Relaxed structures: F-43m CuCl(110) on Fd-3m Si(100)

3 cells of CuCl(110) on 4 of Si(100), with [001] along [001]; the film is strained by +1.9% and −3.9% in the plane and +0.9% along its normal. The learned potential PET-MAD placed the film on the substrate, for up to three pairs of terminations. DFT then relaxed up to 6 Å on each side of the interface, with the rest of the substrate held and the rest of the film rigid, and the same atoms of each slab alone.

The interface (36 Cl, 36 Cu, 8 H and 68 Si atoms), relaxed in r2SCAN+rVV10:
148
Lattice="3.8403 3.8403 0 -7.6806 7.6806 0 0 0 60.48" pbc="T T F"
H -1.917 5.5 7.232
H 1.923 5.5 7.232
H -5.758 9.34 7.232
H -1.917 9.34 7.232
H -1.926 3.691 8.382
H 1.915 3.691 8.382
H -5.766 7.531 8.382
H -1.926 7.531 8.382
Si -1.92 2.223 8.606
Si 1.92 2.223 8.606
Si -5.761 6.063 8.606
Si -1.92 6.063 8.606
Si -0.001 1.896 9.897
Si -3.842 5.736 9.897
Si -0.001 5.736 9.897
Si -3.842 9.576 9.897
Si 0 3.818 11.254
Si -3.84 7.658 11.254
Si 0 7.658 11.254
Si -3.84 11.498 11.254
Si -1.921 3.842 12.61
Si 1.92 3.842 12.61
Si -5.761 7.683 12.61
Si -1.921 7.683 12.61
Si -1.92 1.92 13.964
Si 1.92 1.92 13.964
Si -5.76 5.76 13.964
Si -1.92 5.76 13.964
Si 0 1.92 15.322
Si -3.84 5.76 15.322
Si 0 5.76 15.322
Si -3.84 9.601 15.322
Si 0 0 16.68
Si -3.84 3.84 16.68
Si 0 3.84 16.68
Si -3.84 7.681 16.68
Si -1.92 3.84 18.038
Si 1.92 3.84 18.038
Si -5.76 7.681 18.038
Si -1.92 7.681 18.038
Si -1.92 1.92 19.395
Si 1.92 1.92 19.395
Si -5.76 5.76 19.395
Si -1.92 5.76 19.395
Si 0 1.92 20.753
Si -3.84 5.76 20.753
Si 0 5.76 20.753
Si -3.84 9.601 20.753
Si 0 0 22.111
Si -3.84 3.84 22.111
Si 0 3.84 22.111
Si -3.84 7.681 22.111
Si -1.92 3.84 23.469
Si 1.92 3.84 23.469
Si -5.76 7.681 23.469
Si -1.92 7.681 23.469
Si -1.92 1.92 24.826
Si 1.92 1.92 24.826
Si -5.76 5.76 24.826
Si -1.92 5.76 24.826
Si -3.838 9.604 26.112
Si -0.006 1.924 26.241
Si -3.835 5.747 26.232
Si -0.006 5.757 26.16
Si -3.875 7.756 27.506
Si -3.85 11.432 27.524
Si -0.009 3.907 27.583
Si 0.056 7.615 27.593
Si -1.962 7.59 28.846
Si 1.927 3.755 28.91
Si -5.784 7.743 28.896
Si -1.897 3.835 29.039
Si -4.912 5.772 29.799
Si -1.114 1.819 30.074
Si 1.309 1.901 30.285
Si -2.582 5.757 30.293
Cu -1.987 7.983 31.18
Cl 2.021 5.247 32.095
Cl -3.134 9.857 32.188
Cu -5.503 9.569 32.32
Cu -1.945 5.881 32.456
Cl -0.331 7.564 32.69
Cu -0.098 1.847 33.423
Cu -6.092 7.395 33.716
Cl -0.872 4.276 33.908
Cl -3.679 6.899 34.086
Cu -3.03 4.736 34.503
Cl 1.802 1.857 34.557
Cu -0.108 5.19 35.81
Cu -2.671 7.841 35.836
Cl 2.248 5.233 35.883
Cl -2.75 10.153 35.941
Cl -0.381 7.504 36.124
Cu 2.993 3.321 36.727
Cl 1.657 1.854 37.868
Cu -0.638 2.119 37.869
Cl -0.903 4.414 37.868
Cu -3.198 4.679 37.869
Cl -3.463 6.974 37.868
Cu -5.758 7.239 37.869
Cu 2.563 2.759 39.769
Cl 2.297 5.054 39.769
Cu 0.003 5.319 39.769
Cl -0.263 7.614 39.769
Cu -2.558 7.879 39.769
Cl -2.824 10.174 39.769
Cl 1.657 1.854 41.669
Cu -0.638 2.119 41.67
Cl -0.903 4.414 41.669
Cu -3.198 4.679 41.67
Cl -3.463 6.974 41.669
Cu -5.758 7.239 41.67
Cu 2.563 2.759 43.57
Cl 2.297 5.054 43.569
Cu 0.003 5.319 43.57
Cl -0.263 7.614 43.569
Cu -2.558 7.879 43.57
Cl -2.824 10.174 43.569
Cl 1.657 1.854 45.469
Cu -0.638 2.119 45.47
Cl -0.903 4.414 45.469
Cu -3.198 4.679 45.47
Cl -3.463 6.974 45.469
Cu -5.758 7.239 45.47
Cu 2.563 2.759 47.37
Cl 2.297 5.054 47.37
Cu 0.003 5.319 47.37
Cl -0.263 7.614 47.37
Cu -2.558 7.879 47.37
Cl -2.824 10.174 47.37
Cl 1.502 1.7 49.071
Cl -1.058 4.26 49.071
Cl -3.618 6.82 49.071
Cu -0.721 2.029 49.623
Cu -3.281 4.589 49.623
Cu -5.842 7.149 49.623
Cl 1.919 4.696 51.098
Cl -0.641 7.256 51.098
Cl -3.202 9.816 51.098
Cu 1.962 2.189 51.214
Cu -0.599 4.75 51.214
Cu -3.159 7.31 51.214
Cu -0.501 2.271 52.16
Cu -3.061 4.831 52.16
Cu -5.621 7.391 52.16
Cl 1.384 1.597 53.27
Cl -1.176 4.157 53.27
Cl -3.737 6.717 53.27

The strained slab of F-43m CuCl(110) alone (36 Cl and 36 Cu atoms), relaxed in r2SCAN+rVV10:
72
Lattice="3.8403 3.8403 0 -7.6806 7.6806 0 0 0 34.56" pbc="T T F"
Cl 1.985 4.773 6.618
Cl -0.573 7.338 6.618
Cl -3.129 9.901 6.617
Cu 2.661 2.884 7.739
Cu 0.09 5.447 7.735
Cu -2.464 8.015 7.741
Cu -1.321 1.486 8.69
Cu -3.869 4.049 8.688
Cu -6.423 6.627 8.685
Cl 1.241 1.469 8.782
Cl -1.318 4.024 8.781
Cl -3.876 6.588 8.778
Cu 2.463 2.607 10.281
Cu -0.102 5.173 10.277
Cu -2.664 7.728 10.283
Cl 2.144 4.872 10.838
Cl -0.415 7.435 10.836
Cl -2.972 9.995 10.833
Cl 1.666 1.83 12.528
Cu -0.628 2.095 12.529
Cl -0.894 4.39 12.528
Cu -3.189 4.655 12.529
Cl -3.454 6.95 12.528
Cu -5.749 7.215 12.529
Cu 2.572 2.735 14.429
Cl 2.306 5.03 14.428
Cu 0.012 5.295 14.429
Cl -0.254 7.59 14.428
Cu -2.549 7.855 14.429
Cl -2.814 10.15 14.428
Cl 1.666 1.83 16.328
Cu -0.628 2.095 16.329
Cl -0.894 4.39 16.328
Cu -3.189 4.655 16.329
Cl -3.454 6.95 16.328
Cu -5.749 7.215 16.329
Cu 2.572 2.735 18.229
Cl 2.306 5.03 18.229
Cu 0.012 5.295 18.229
Cl -0.254 7.59 18.229
Cu -2.549 7.855 18.229
Cl -2.814 10.15 18.229
Cl 1.666 1.83 20.129
Cu -0.628 2.095 20.13
Cl -0.894 4.39 20.129
Cu -3.189 4.655 20.13
Cl -3.454 6.95 20.129
Cu -5.749 7.215 20.13
Cu 2.572 2.735 22.03
Cl 2.306 5.03 22.029
Cu 0.012 5.295 22.03
Cl -0.254 7.59 22.029
Cu -2.549 7.855 22.03
Cl -2.814 10.15 22.029
Cl 1.511 1.675 23.73
Cl -1.049 4.236 23.73
Cl -3.609 6.796 23.73
Cu -0.712 2.005 24.283
Cu -3.272 4.565 24.283
Cu -5.832 7.125 24.283
Cl 1.928 4.672 25.758
Cl -0.632 7.232 25.758
Cl -3.193 9.792 25.758
Cu 1.971 2.165 25.874
Cu -0.59 4.725 25.874
Cu -3.15 7.286 25.874
Cu -0.492 2.247 26.819
Cu -3.052 4.807 26.819
Cu -5.612 7.367 26.819
Cl 1.393 1.573 27.929
Cl -1.167 4.133 27.929
Cl -3.727 6.693 27.929
